Relaxed structures from a DFT study of Ca on Al's site at the intrinsic stacking fault on (111) in AlAs (F-43m)

They can include metastable forms and reference structures, such as a clean host or a free molecule. Learned potentials proposed many of the starting structures, and made any amorphous part.

A guest at one site (Al95As96Ca, charge -1), relaxed in r2SCAN:
192
Lattice="12.0466 -6.9551 0 0 13.9102 0 0 0 26.2534" pbc="T T T"
As 6.02 -3.477 2.44
As 0 0 2.447
As 4.015 0 2.447
As 8.029 0.002 2.44
As 2.008 3.477 2.447
As 10.041 3.478 2.44
As -0.001 6.952 2.44
As 4.016 6.952 2.44
As 8.033 6.957 2.44
As 10.042 -3.48 2.451
As 6.019 3.475 2.451
As 2.008 10.437 2.451
Al 8.028 -4.634 3.26
Al 2.008 -1.154 3.276
Al 6.023 -1.16 3.265
Al 10.035 -1.158 3.26
Al 0.004 2.316 3.276
Al 4.011 2.316 3.276
Al 8.034 2.321 3.26
Al 2.008 5.796 3.265
Al 6.027 5.797 3.26
Al 10.038 5.796 3.265
Al 0 9.269 3.26
Al 4.015 9.269 3.26
As 8.023 -4.631 5.711
As 2.008 -1.152 5.731
As 6.021 -1.158 5.719
As 10.029 -1.156 5.711
As 0.006 2.315 5.731
As 4.009 2.315 5.731
As 8.039 2.325 5.711
As 2.008 5.793 5.719
As 6.033 5.799 5.711
As 10.041 5.797 5.719
As 0.001 9.263 5.711
As 4.014 9.263 5.711
Al 10.029 -5.788 6.53
Al 8.027 -2.316 6.546
Al 12.034 -2.314 6.531
Al 6.033 1.167 6.531
Al 10.039 1.159 6.541
Al 4.027 4.641 6.531
Al 8.035 4.639 6.546
Al 2.008 8.109 6.546
Al 6.023 8.114 6.541
Al 0.002 11.579 6.53
Al 4.013 11.579 6.531
Al 2.008 1.159 6.594
As 10.018 -5.784 8.973
As 8.027 -2.316 9.002
As 12.026 -2.307 8.973
As 6.044 1.171 8.973
As 10.039 1.159 8.992
As 4.036 4.648 8.973
As 8.035 4.639 9.002
As 2.008 8.109 9.002
As 6.023 8.114 8.992
As 0 11.567 8.973
As 4.015 11.568 8.973
As 2.008 1.159 9.059
Al 10.037 -3.476 9.83
Al 4.068 -0.031 9.802
Al 8.035 0.003 9.832
Al 12.042 0.002 9.832
Al 2.008 3.538 9.802
Al 6.026 3.479 9.83
Al 10.039 3.472 9.831
Al 11.994 6.924 9.802
Al 4.02 6.957 9.832
Al 8.027 6.958 9.831
Al 2.008 10.43 9.83
Al 6.023 10.427 9.831
As 4.285 -0.155 12.189
As 2.008 3.788 12.189
As 11.777 6.8 12.188
As 10.055 -3.487 12.297
As 8.089 -0.014 12.295
As 12.03 0.057 12.295
As 9.997 3.435 12.295
As 6.008 3.468 12.297
As 7.973 6.941 12.294
As 4.032 7.012 12.295
As 6.065 10.39 12.295
As 2.008 10.451 12.297
Ca 2.007 1.159 13.005
Al 8.045 -2.326 13.11
Al 12.04 -2.252 13.105
Al 6.084 1.132 13.105
Al 10.039 1.159 13.134
Al 8.018 4.629 13.11
Al 11.992 4.598 13.105
Al 4.022 4.703 13.105
Al 2.008 8.13 13.11
Al 6.023 8.115 13.134
Al 9.978 8.087 13.105
Al 4.07 11.553 13.105
As 4.02 -2.311 15.584
As 8.032 -2.319 15.584
As 6.02 1.153 15.584
As 10.039 1.159 15.603
As 0.008 4.637 15.584
As 4.008 4.637 15.584
As 8.031 4.636 15.584
As 12.043 4.644 15.583
As 2.008 8.116 15.584
As 6.024 8.114 15.603
As 10.043 8.108 15.583
As 2.008 1.16 15.785
Al 6.021 -3.472 16.404
Al 10.044 -3.48 16.391
Al 0.005 0.003 16.448
Al 4.012 0.003 16.448
Al 8.026 0 16.404
Al 2.008 3.472 16.448
Al 6.019 3.475 16.391
Al 10.042 3.483 16.404
Al 0.003 6.95 16.404
Al 4.013 6.95 16.404
Al 8.037 6.956 16.404
Al 2.008 10.438 16.391
As 6.029 -3.477 18.869
As 10.043 -3.48 18.859
As 4.041 -0.014 18.907
As 8.034 -0.005 18.87
As 2.008 3.507 18.907
As 6.019 3.475 18.859
As 10.033 3.478 18.87
As 12.022 6.941 18.907
As 0.004 6.96 18.869
As 4.013 6.96 18.87
As 8.029 6.95 18.87
As 2.008 10.438 18.859
Al 8.036 -4.64 19.678
Al 2.008 -1.156 19.686
Al 6.038 -1.167 19.71
Al 10.044 -1.162 19.678
Al 0.003 2.317 19.686
Al 4.013 2.317 19.686
Al 8.027 2.316 19.678
Al 2.008 5.813 19.71
Al 6.019 5.794 19.678
Al 10.025 5.788 19.71
Al 0 9.279 19.678
Al 4.016 9.279 19.678
As 8.034 -4.638 22.142
As 10.042 -1.161 22.142
As -0.001 2.319 22.149
As 4.017 2.319 22.15
As 8.029 2.317 22.143
As 6.021 5.794 22.143
As 0 9.277 22.142
As 4.016 9.277 22.142
As 2.008 12.75 22.149
As 6.034 -1.165 22.167
As 2.008 5.808 22.167
As 10.029 5.79 22.166
Al 10.039 -5.796 22.966
Al 4.016 -2.318 22.966
Al 8.04 -2.324 22.97
Al 2.008 1.159 22.963
Al 6.023 1.159 22.966
Al 10.039 1.159 22.957
Al 0.001 4.637 22.966
Al 4.015 4.637 22.966
Al 8.022 4.632 22.97
Al 2.008 8.125 22.97
Al 6.023 8.114 22.957
Al 0 11.592 22.966
As 10.039 -5.796 25.425
As 4.015 -2.318 25.424
As 8.037 -2.322 25.428
As 2.008 1.159 25.423
As 6.023 1.159 25.425
As 10.039 1.159 25.417
As 0 4.636 25.425
As 4.015 4.636 25.425
As 8.025 4.633 25.428
As 2.008 8.121 25.428
As 6.023 8.114 25.417
As 0 11.592 25.424
Al 6.023 -3.478 26.238
Al 10.043 -3.48 26.248
Al 0 0 26.243
Al 4.015 0 26.243
Al 8.031 0 26.238
Al 2.008 3.477 26.243
Al 6.019 3.475 26.248
Al 10.039 3.477 26.238
Al 0 6.955 26.238
Al 4.016 6.955 26.238
Al 8.031 6.955 26.238
Al 2.008 10.437 26.248

A guest at one site (Al95As96Ca, charge -1), relaxed in r2SCAN:
192
Lattice="12.0466 -6.9551 0 0 13.9102 0 0 0 26.2534" pbc="T T T"
As 6.004 -3.467 2.424
As 10.039 -3.481 2.437
As 0 0 2.445
As 4.013 0.001 2.437
As 8.031 0 2.448
As 2.008 3.474 2.437
As 6.043 3.488 2.424
As 10.042 3.479 2.437
As 0 6.933 2.424
As 4.016 6.955 2.448
As 8.034 6.957 2.437
As 2.005 10.434 2.437
Al 8.01 -4.625 3.23
Al 4.037 2.33 3.23
Al 0 9.249 3.23
Al 2.008 -1.159 3.273
Al 6.018 -1.155 3.266
Al 10.038 -1.167 3.266
Al 0 2.318 3.273
Al 8.038 2.321 3.266
Al 2.009 5.788 3.266
Al 6.029 5.801 3.266
Al 10.039 5.796 3.273
Al 4.009 9.276 3.266
As 7.996 -4.617 5.666
As 2.001 -1.155 5.725
As 6.014 -1.153 5.722
As 10.038 -1.171 5.722
As 0 2.31 5.725
As 4.051 2.338 5.666
As 8.042 2.323 5.722
As 2.009 5.784 5.722
As 6.033 5.803 5.722
As 10.046 5.8 5.725
As 0 9.233 5.666
As 4.005 9.278 5.722
Al 9.989 -5.767 6.512
Al 8.019 -2.317 6.539
Al 10.044 1.148 6.539
Al 2.058 1.188 6.512
Al 6.031 1.169 6.539
Al 4.028 4.638 6.539
Al 2.003 8.103 6.539
Al 6.016 8.124 6.539
Al 0 11.534 6.512
Al 4.005 -2.312 6.553
Al 0 4.624 6.553
Al 8.042 4.643 6.552
As 9.817 -5.668 8.903
As 2.231 1.288 8.902
As 0 11.334 8.903
As 3.997 -2.308 9.011
As 7.99 -2.284 8.997
As 10.03 1.106 8.997
As 6.074 1.178 8.997
As 0 4.615 9.011
As 8.05 4.647 9.011
As 4.057 4.671 8.997
As 2.017 8.061 8.997
As 5.973 8.133 8.997
Al 6.006 -3.467 9.822
Al 9.985 -3.452 9.807
Al 4.066 0.034 9.807
Al 8.032 0 9.826
Al 10.044 3.417 9.807
Al 2.063 3.504 9.807
Al 6.042 3.488 9.822
Al 0 6.934 9.822
Al 4.016 6.955 9.826
Al 7.982 6.989 9.807
Al 2.003 10.372 9.806
Ca 0.001 0 9.85
As 6.023 -3.477 12.296
As 10.037 -3.486 12.29
As 4.01 0.006 12.29
As 8.031 0 12.297
As 2.011 3.469 12.29
As 6.025 3.478 12.296
As 10.048 3.48 12.29
As 0 6.954 12.296
As 4.016 6.955 12.297
As 8.038 6.961 12.29
As 1.999 10.435 12.29
As 0 0 12.594
Al 4.01 -2.315 13.11
Al 8.037 -2.321 13.114
Al 6.019 1.155 13.114
Al 10.038 1.165 13.114
Al 0 4.63 13.11
Al 4.01 4.635 13.114
Al 8.037 4.64 13.11
Al 2.009 8.12 13.114
Al 6.028 8.11 13.114
Al 10.028 -5.79 13.186
Al 2.019 1.165 13.186
Al 0 11.579 13.186
As 10.009 -5.778 15.648
As 4.01 -2.315 15.588
As 8.028 -2.316 15.588
As 2.039 1.177 15.648
As 6.028 1.161 15.588
As 10.039 1.154 15.588
As 0.001 4.63 15.588
As 4.02 4.639 15.588
As 8.038 4.64 15.588
As 2.009 8.109 15.588
As 6.02 8.117 15.588
As 0.001 11.556 15.648
Al 6.019 -3.475 16.4
Al 10.032 -3.464 16.427
Al 0.001 0 16.38
Al 4.032 -0.001 16.427
Al 8.032 0 16.401
Al 2.016 3.492 16.427
Al 6.029 3.48 16.4
Al 10.031 3.464 16.427
Al 0.001 6.949 16.4
Al 4.016 6.955 16.401
Al 8.016 6.955 16.427
Al 2.017 10.419 16.427
As 6.025 -3.479 18.864
As 10.04 -3.469 18.883
As 0.001 0 18.853
As 4.024 -0.005 18.883
As 8.032 0 18.865
As 2.008 3.487 18.883
As 6.022 3.477 18.864
As 10.031 3.473 18.883
As 0 6.957 18.864
As 4.016 6.955 18.865
As 8.024 6.95 18.883
As 2.016 10.428 18.883
Al 8.031 -4.637 19.686
Al 2.004 -1.157 19.682
Al 6.03 -1.163 19.69
Al 10.04 -1.152 19.69
Al 0.001 2.314 19.682
Al 4.016 2.319 19.686
Al 8.025 2.315 19.69
Al 2.008 5.803 19.69
Al 6.018 5.792 19.69
Al 10.043 5.798 19.682
Al 0.001 9.273 19.686
Al 4.023 9.27 19.69
As 8.031 -4.637 22.146
As 2.006 -1.158 22.14
As 6.027 -1.161 22.147
As 10.039 -1.156 22.147
As 0 2.316 22.14
As 4.016 2.318 22.146
As 8.028 2.316 22.147
As 2.009 5.8 22.147
As 6.02 5.794 22.147
As 10.041 5.797 22.14
As 0 9.273 22.146
As 4.019 9.271 22.147
Al 10.04 -5.797 22.962
Al 4.014 -2.317 22.955
Al 8.034 -2.319 22.966
Al 2.007 1.159 22.962
Al 6.023 1.157 22.966
Al 10.038 1.161 22.966
Al 0 4.634 22.955
Al 4.014 4.636 22.966
Al 8.033 4.638 22.955
Al 2.009 8.116 22.966
Al 6.025 8.112 22.966
Al 0 11.593 22.962
As 10.04 -5.797 25.418
As 4.011 -2.316 25.408
As 8.031 -2.318 25.422
As 2.007 1.158 25.418
As 6.024 1.159 25.422
As 10.039 1.159 25.422
As 0 4.63 25.408
As 4.016 4.637 25.422
As 8.037 4.64 25.408
As 2.008 8.114 25.422
As 6.023 8.114 25.422
As 0 11.593 25.418
Al 6.015 -3.473 26.229
Al 10.041 -3.478 26.238
Al 0 0 26.244
Al 4.014 -0.001 26.238
Al 8.031 0 26.245
Al 2.006 3.477 26.238
Al 6.032 3.482 26.229
Al 10.039 3.479 26.238
Al 0 6.945 26.229
Al 4.016 6.955 26.245
Al 8.033 6.954 26.238
Al 2.008 10.434 26.238

A guest at one site (Al95As96Ca, charge -1), relaxed in r2SCAN:
192
Lattice="12.0466 -6.9551 0 0 13.9102 0 0 0 26.2534" pbc="T T T"
As 0.001 0 2.448
As 8.032 0 2.44
As 4.016 6.955 2.44
As 6.03 -3.481 2.454
As 10.04 -3.478 2.451
As 4.015 0 2.451
As 2.008 3.477 2.451
As 6.018 3.474 2.454
As 10.04 3.478 2.451
As 0.001 6.962 2.454
As 8.032 6.955 2.451
As 2.008 10.433 2.451
Al 8.036 -4.639 3.275
Al 2.007 -1.159 3.27
Al 6.026 -1.159 3.262
Al 10.039 -1.158 3.262
Al 0.001 2.317 3.27
Al 4.012 2.316 3.275
Al 8.031 2.317 3.262
Al 2.009 5.797 3.262
Al 6.022 5.796 3.262
Al 10.041 5.796 3.27
Al 0.001 9.278 3.275
Al 4.017 9.272 3.262
As 8.036 -4.64 5.731
As 2.007 -1.159 5.727
As 6.025 -1.158 5.717
As 10.038 -1.16 5.717
As 0.001 2.317 5.727
As 4.012 2.316 5.731
As 8.033 2.316 5.717
As 2.011 5.795 5.717
As 6.023 5.798 5.717
As 10.041 5.796 5.727
As 0.001 9.278 5.731
As 4.015 9.271 5.717
Al 4.019 -2.32 6.535
Al 8.03 -2.318 6.54
Al 6.026 1.16 6.54
Al 10.04 1.157 6.54
Al 0.001 4.64 6.535
Al 4.019 4.637 6.54
Al 8.029 4.635 6.535
Al 2.008 8.112 6.54
Al 6.022 8.115 6.54
Al 10.044 -5.799 6.558
Al 2.005 1.157 6.558
Al 0.001 11.596 6.558
As 10.044 -5.799 9.013
As 4.022 -2.322 8.984
As 8.027 -2.316 8.992
As 2.005 1.157 9.013
As 6.029 1.162 8.991
As 10.04 1.153 8.992
As 0.001 4.643 8.984
As 4.021 4.639 8.991
As 8.026 4.633 8.984
As 2.009 8.108 8.992
As 6.019 8.117 8.992
As 0.001 11.596 9.013
Al 6.026 -3.479 9.83
Al 10.04 -3.466 9.814
Al 4.026 -0.006 9.814
Al 8.032 0 9.827
Al 2.009 3.489 9.814
Al 6.023 3.477 9.83
Al 10.03 3.471 9.814
Al 8.022 6.949 9.814
Al 0.001 6.956 9.83
Al 4.017 6.955 9.827
Al 2.019 10.427 9.814
Al 0.001 0 9.877
As 6.03 -3.481 12.293
As 10.04 -3.453 12.264
As 4.038 -0.014 12.264
As 8.032 0 12.286
As 2.007 3.503 12.264
As 6.018 3.474 12.293
As 10.017 3.465 12.264
As 8.01 6.941 12.264
As 0.001 6.961 12.293
As 4.016 6.955 12.286
As 2.031 10.421 12.264
As 0.001 0 12.351
Al 9.986 -5.766 13.092
Al 4.02 -2.321 13.12
Al 8.033 -2.313 13.125
Al 2.062 1.19 13.092
Al 6.028 1.155 13.125
Al 10.034 1.157 13.125
Al 0 4.641 13.12
Al 4.015 4.642 13.125
Al 8.028 4.634 13.12
Al 2.013 8.112 13.125
Al 6.02 8.11 13.125
Al 0 11.53 13.092
As 9.769 -5.64 15.478
As 2.278 1.315 15.478
As 0 11.28 15.478
As 4.002 -2.31 15.585
As 7.992 -2.277 15.588
As 10.022 1.104 15.588
As 6.079 1.173 15.588
As 0 4.62 15.586
As 8.045 4.645 15.586
As 4.055 4.678 15.588
As 2.024 8.059 15.588
As 5.967 8.128 15.588
Ca 0 0 16.282
Al 6.01 -3.47 16.396
Al 9.989 -3.438 16.39
Al 4.075 0.024 16.39
Al 8.031 0 16.419
Al 10.03 3.414 16.39
Al 2.058 3.517 16.39
Al 6.037 3.485 16.396
Al 0 6.939 16.396
Al 4.015 6.955 16.419
Al 7.972 6.978 16.39
Al 2.017 10.37 16.39
As 6.021 -3.476 18.863
As 10.045 -3.48 18.862
As 4.01 -0.004 18.862
As 8.031 0 18.881
As 2.001 3.475 18.862
As 6.025 3.479 18.863
As 10.038 3.484 18.862
As 0 6.953 18.863
As 4.016 6.955 18.881
As 8.036 6.951 18.862
As 2.009 10.439 18.862
As 0 0 19.061
Al 8.034 -4.638 19.67
Al 2.002 -1.156 19.728
Al 6.016 -1.157 19.683
Al 10.041 -1.166 19.683
Al 0 2.311 19.728
Al 4.013 2.317 19.67
Al 8.036 2.323 19.683
Al 2.006 5.789 19.683
Al 6.03 5.798 19.683
Al 10.045 5.799 19.728
Al 0 9.277 19.67
Al 4.011 9.279 19.683
As 8.034 -4.639 22.139
As 6.025 -1.164 22.149
As 10.042 -1.155 22.149
As 4.013 2.317 22.139
As 8.026 2.319 22.149
As 2.005 5.8 22.149
As 6.021 5.791 22.149
As 0 9.277 22.139
As 4.02 9.274 22.149
As 2.033 -1.174 22.187
As 0 2.348 22.187
As 10.013 5.781 22.187
Al 10.041 -5.797 22.965
Al 4.031 -2.327 22.989
Al 8.036 -2.321 22.958
Al 2.006 1.158 22.965
Al 6.019 1.156 22.958
Al 10.039 1.164 22.958
Al 4.011 4.634 22.958
Al 8.016 4.628 22.989
Al 0 4.654 22.989
Al 2.008 8.119 22.958
Al 6.028 8.112 22.958
Al 0 11.594 22.965
As 10.038 -5.795 25.428
As 4.026 -2.324 25.446
As 8.034 -2.32 25.422
As 2.009 1.16 25.428
As 6.021 1.158 25.422
As 10.039 1.162 25.422
As 0 4.648 25.446
As 4.013 4.635 25.422
As 8.021 4.631 25.446
As 2.008 8.117 25.422
As 6.026 8.113 25.422
As 0 11.59 25.428
Al 6.033 -3.483 26.25
Al 10.04 -3.478 26.245
Al 0 0 26.241
Al 4.016 -0.001 26.245
Al 8.031 0 26.234
Al 2.008 3.478 26.245
Al 6.014 3.472 26.25
Al 10.039 3.478 26.245
Al 0 6.966 26.25
Al 4.016 6.955 26.234
Al 8.032 6.955 26.245
Al 2.008 10.433 26.245

A guest at one site (Al95As96Ca, charge -1), relaxed in r2SCAN:
192
Lattice="12.0466 -6.9551 0 0 13.9102 0 0 0 26.2534" pbc="T T T"
Al 4.027 -0.006 0.054
Al 2.008 3.49 0.054
Al 12.037 6.949 0.054
As 6.03 -3.478 2.449
As 10.042 -3.479 2.442
As 8.035 -0.005 2.449
As 6.021 3.476 2.442
As 10.033 3.477 2.449
As 0.003 6.96 2.449
As 4.013 6.961 2.449
As 8.028 6.95 2.449
As 2.008 10.436 2.442
As 4.051 -0.02 2.509
As 2.008 3.518 2.508
As 12.012 6.935 2.508
Al 8.036 -4.641 3.26
Al 2.008 -1.158 3.272
Al 6.047 -1.172 3.301
Al 10.045 -1.161 3.26
Al 0.001 2.318 3.272
Al 4.015 2.318 3.272
Al 8.028 2.315 3.26
Al 2.008 5.823 3.301
Al 6.018 5.794 3.26
Al 10.016 5.783 3.301
Al -0.001 9.279 3.26
Al 4.017 9.279 3.26
As 8.034 -4.638 5.724
As 12.045 -4.635 5.734
As 10.042 -1.161 5.724
As 4.018 2.32 5.734
As 8.029 2.317 5.724
As 6.021 5.795 5.724
As 0 9.277 5.724
As 4.016 9.277 5.724
As 2.008 12.749 5.734
As 6.037 -1.167 5.755
As 2.008 5.812 5.755
As 10.026 5.788 5.755
Al 10.038 -5.797 6.548
Al 4.017 -2.319 6.548
Al 2.008 1.159 6.544
Al 6.025 1.158 6.548
Al 10.039 1.159 6.537
Al 0.001 4.638 6.548
Al 4.016 4.638 6.548
Al 6.024 8.114 6.537
Al -0.001 11.591 6.548
Al 8.043 -2.325 6.555
Al 8.02 4.63 6.555
Al 2.008 8.128 6.555
As 10.039 -5.795 9.006
As 4.016 -2.319 9.006
As 8.037 -2.321 9.011
As 2.008 1.159 9.003
As 6.024 1.16 9.006
As 10.039 1.159 8.995
As 0 4.636 9.006
As 4.017 4.636 9.006
As 8.027 4.634 9.011
As 2.008 8.12 9.011
As 6.024 8.114 8.995
As 0.001 11.591 9.006
Al 10.042 -3.479 9.836
Al 0.001 0 9.828
Al 4.016 0 9.828
Al 8.033 0.001 9.825
Al 12.045 0.001 9.825
Al 2.008 3.477 9.828
Al 6.021 3.476 9.836
Al 10.04 3.476 9.825
Al 4.018 6.956 9.825
Al 8.03 6.956 9.825
Al 2.008 10.436 9.836
Al 6.024 10.431 9.825
As 10.038 -3.477 12.297
As 0.002 0 12.291
As 4.015 0 12.291
As 8.032 0.004 12.287
As 12.043 -0.001 12.287
As 2.008 3.476 12.291
As 6.025 3.478 12.297
As 10.042 3.474 12.287
As 4.02 6.954 12.287
As 8.031 6.959 12.287
As 2.008 10.431 12.297
As 6.021 10.43 12.287
Al 4.017 -2.318 13.118
Al 8.024 -2.314 13.108
Al 2.008 1.159 13.124
Al 6.023 1.157 13.118
Al 10.039 1.159 13.122
Al 0.002 4.637 13.118
Al 4.014 4.637 13.118
Al 8.039 4.641 13.108
Al 2.008 8.106 13.108
Al 6.024 8.114 13.122
Al 10.039 8.113 13.118
Al -0.001 11.593 13.118
As 10.041 -5.794 15.577
As 4.013 -2.318 15.577
As 8.012 -2.307 15.564
As 2.008 1.159 15.585
As 6.022 1.161 15.577
As 10.039 1.159 15.585
As 0 4.634 15.577
As 4.017 4.634 15.577
As 8.051 4.648 15.564
As 2.008 8.092 15.564
As 6.024 8.114 15.585
As 0.003 11.592 15.577
Al 10.018 -3.465 16.371
Al 0.001 0 16.412
Al 4.016 0 16.412
Al 8.026 0.005 16.405
Al 2.008 3.478 16.412
Al 6.045 3.49 16.371
Al 10.046 3.48 16.405
Al -0.001 6.948 16.405
Al 4.018 6.948 16.405
Al 8.037 6.96 16.405
Al 2.008 10.408 16.371
Al 6.017 10.435 16.405
As 10.004 -3.458 18.806
As 6.058 3.498 18.806
As 2.008 10.392 18.806
As 0.007 0.004 18.862
As 4.009 0.004 18.863
As 8.023 0.007 18.86
As 12.045 -0.011 18.86
As 2.008 3.469 18.862
As 10.049 3.481 18.86
As 4.018 6.944 18.86
As 8.04 6.962 18.86
As 6.013 10.436 18.86
Al 11.998 -4.608 19.65
Al 4.065 2.347 19.65
Al 2.008 12.695 19.65
Al 8.025 -4.627 19.679
Al 6.014 -1.154 19.687
Al 10.028 -1.158 19.679
Al 8.038 2.328 19.679
Al 2.008 5.784 19.687
Al 6.035 5.797 19.679
Al 10.049 5.802 19.687
Al 0.005 9.263 19.679
Al 4.011 9.263 19.679
As 11.827 -4.51 22.041
As 4.236 2.446 22.041
As 2.008 12.496 22.04
As 6.008 -1.15 22.145
As 10 -1.126 22.138
As 8.08 2.335 22.138
As 12.037 2.268 22.138
As 2.008 5.777 22.145
As 6.062 5.829 22.138
As 10.055 5.805 22.145
As 4.026 9.223 22.138
As 7.983 9.29 22.138
Al 9.992 -5.767 22.938
Al 11.998 -2.292 22.938
Al 6.071 1.189 22.938
Al 4.065 4.664 22.938
Al 0.002 11.536 22.938
Al 4.015 11.536 22.938
Al 8.014 -2.309 22.954
Ca 2.008 1.159 22.991
Al 10.039 1.159 22.963
Al 8.049 4.647 22.954
Al 2.008 8.095 22.954
Al 6.024 8.114 22.963
As 10.046 -5.799 25.414
As 4.015 -2.31 25.415
As 8.03 -2.318 25.42
As 6.017 1.156 25.415
As 10.039 1.159 25.428
As 0.007 4.632 25.415
As 4.009 4.633 25.415
As 8.032 4.637 25.42
As 2.008 8.113 25.42
As 6.024 8.114 25.428
As 0.001 11.6 25.415
As 2.008 1.159 25.737
Al 6.018 -3.473 26.235
Al 10.044 -3.48 26.228
Al 8.025 0.003 26.235
Al 6.019 3.475 26.228
Al 10.045 3.482 26.235
Al 0.001 6.948 26.235
Al 4.015 6.948 26.235
Al 8.039 6.958 26.235
Al 2.008 10.438 26.228

A guest at one site (Al95As96Ca, charge -1), relaxed in r2SCAN:
192
Lattice="12.0466 -6.9551 0 0 13.9102 0 0 0 26.2534" pbc="T T T"
Ca 0 0.001 0.016
As 6.022 -3.476 2.445
As 10.045 -3.482 2.44
As 4.008 -0.003 2.44
As 2.001 3.474 2.44
As 6.024 3.479 2.445
As 10.04 3.486 2.44
As 0 6.954 2.445
As 8.038 6.952 2.44
As 2.007 10.441 2.44
As 8.031 0 2.453
As 4.016 6.956 2.453
As 0 0 2.762
Al 8.035 -4.639 3.254
Al 2.018 -1.165 3.333
Al 6.016 -1.156 3.26
Al 10.04 -1.166 3.26
Al 0 2.331 3.333
Al 4.011 2.317 3.254
Al 8.037 2.323 3.26
Al 2.007 5.789 3.26
Al 6.03 5.799 3.26
Al 10.029 5.79 3.333
Al 0 9.279 3.254
Al 4.01 9.279 3.26
As 8.034 -4.638 5.722
As 6.026 -1.163 5.728
As 10.041 -1.154 5.728
As 4.013 2.317 5.722
As 8.025 2.318 5.728
As 2.005 5.802 5.728
As 6.02 5.792 5.728
As 0 9.277 5.722
As 4.021 9.274 5.728
As 2.042 -1.179 5.787
As 0 2.359 5.787
As 10.004 5.777 5.787
Al 10.04 -5.796 6.55
Al 8.036 -2.319 6.539
Al 6.02 1.156 6.539
Al 10.037 1.165 6.539
Al 4.01 4.636 6.539
Al 2.009 8.12 6.539
Al 6.027 8.111 6.539
Al 4.039 -2.331 6.579
Al 2.007 1.159 6.55
Al 8.008 4.624 6.579
Al 0 4.664 6.579
Al 0 11.593 6.55
As 10.037 -5.794 9.012
As 4.029 -2.325 9.032
As 8.033 -2.318 9.002
As 2.01 1.161 9.012
As 6.022 1.158 9.002
As 10.038 1.162 9.002
As 4.013 4.637 9.002
As 8.017 4.63 9.032
As 0 4.653 9.032
As 2.008 8.117 9.002
As 6.025 8.113 9.002
As 0 11.59 9.012
Al 6.035 -3.483 9.84
Al 10.038 -3.475 9.832
Al 0 0.001 9.829
Al 4.017 0 9.832
Al 8.031 0.001 9.826
Al 2.008 3.48 9.832
Al 6.012 3.472 9.84
Al 10.037 3.477 9.832
Al 0 6.969 9.84
Al 4.015 6.956 9.826
Al 8.029 6.955 9.832
Al 2.009 10.432 9.832
As 6.028 -3.48 12.303
As 10.037 -3.477 12.297
As 0 0.001 12.296
As 4.016 0.002 12.297
As 8.031 0.001 12.293
As 2.009 3.478 12.297
As 6.018 3.475 12.303
As 10.04 3.477 12.297
As 0 6.962 12.303
As 4.015 6.956 12.293
As 8.03 6.957 12.297
As 2.006 10.432 12.297
Al 10.039 -5.795 13.122
Al 4.015 -2.318 13.114
Al 8.033 -2.316 13.124
Al 2.007 1.16 13.122
Al 6.024 1.157 13.124
Al 10.036 1.161 13.124
Al 0 4.637 13.114
Al 4.013 4.639 13.124
Al 8.031 4.638 13.114
Al 2.01 8.116 13.124
Al 6.022 8.112 13.124
Al 0 11.593 13.122
As 10.039 -5.795 15.585
As 4.011 -2.315 15.574
As 8.031 -2.316 15.587
As 2.007 1.16 15.585
As 6.025 1.159 15.587
As 10.038 1.159 15.587
As 0 4.632 15.574
As 4.016 4.639 15.587
As 8.036 4.64 15.574
As 2.009 8.114 15.587
As 6.022 8.115 15.587
As 0 11.594 15.585
Al 6.015 -3.472 16.394
Al 10.04 -3.477 16.403
Al 0 0.001 16.409
Al 4.015 0 16.403
Al 8.031 0.001 16.411
Al 2.006 3.478 16.403
Al 6.032 3.483 16.394
Al 10.038 3.48 16.403
Al 0 6.947 16.394
Al 4.016 6.956 16.411
Al 8.032 6.955 16.403
Al 2.008 10.435 16.403
As 6.004 -3.466 18.841
As 6.042 3.489 18.841
As 0 6.934 18.842
As 10.038 -3.48 18.854
As 0 0.001 18.862
As 4.013 0.003 18.854
As 8.031 0.001 18.866
As 2.008 3.475 18.854
As 10.042 3.479 18.854
As 4.016 6.956 18.866
As 8.033 6.958 18.854
As 2.005 10.434 18.854
Al 8.01 -4.624 19.648
Al 4.037 2.331 19.648
Al 0 9.25 19.648
Al 2.008 -1.158 19.69
Al 6.018 -1.154 19.684
Al 10.038 -1.166 19.684
Al 0 2.319 19.689
Al 8.038 2.322 19.684
Al 2.009 5.79 19.684
Al 6.029 5.801 19.684
Al 10.039 5.797 19.69
Al 4.009 9.277 19.684
As 7.996 -4.616 22.084
As 2.001 -1.154 22.141
As 6.014 -1.152 22.139
As 10.037 -1.17 22.139
As 0 2.311 22.141
As 4.05 2.339 22.084
As 8.041 2.323 22.139
As 2.009 5.785 22.139
As 6.032 5.803 22.139
As 10.046 5.801 22.141
As 0 9.234 22.084
As 4.005 9.278 22.139
Al 9.99 -5.767 22.928
Al 2.057 1.188 22.928
Al 0 11.536 22.928
Al 4.005 -2.312 22.966
Al 8.02 -2.317 22.958
Al 10.044 1.149 22.958
Al 6.03 1.169 22.958
Al 0 4.626 22.966
Al 4.027 4.639 22.958
Al 8.041 4.643 22.966
Al 2.003 8.104 22.958
Al 6.017 8.124 22.958
As 9.818 -5.668 25.319
As 2.228 1.287 25.319
As 0 11.338 25.319
As 3.999 -2.309 25.424
As 7.992 -2.284 25.417
As 10.029 1.109 25.417
As 6.072 1.177 25.417
As 0 4.618 25.424
As 8.047 4.647 25.424
As 4.054 4.671 25.417
As 2.017 8.064 25.417
As 5.975 8.132 25.417
Al 6.006 -3.467 26.232
Al 9.99 -3.45 26.217
Al 4.063 0.03 26.217
Al 8.031 0 26.241
Al 10.041 3.422 26.217
Al 2.057 3.504 26.217
Al 6.04 3.488 26.232
Al 0 6.936 26.232
Al 4.015 6.956 26.241
Al 7.984 6.985 26.217
Al 2.006 10.377 26.217
